Relaxed structures from a DFT study of the gas-phase silylation HfI4 + Si2H6 → Hf(SiH3)I3 + SiH3I

They can include metastable forms and fragments. Learned potentials proposed many of the starting structures.

A free molecule (3 H, 1 Hf, 3 I and 1 Si atoms, singlet), relaxed in ωB97X-D3(BJ):
8
pbc="F F F"
Hf 0.799 -0.343 -0.998
I -0.093 1.146 -2.988
I 3.189 0.305 -0.083
I 0.347 -2.933 -1.238
Si -0.815 0.351 1.02
H -0.708 1.808 1.324
H -2.243 0.062 0.696
H -0.477 -0.395 2.267
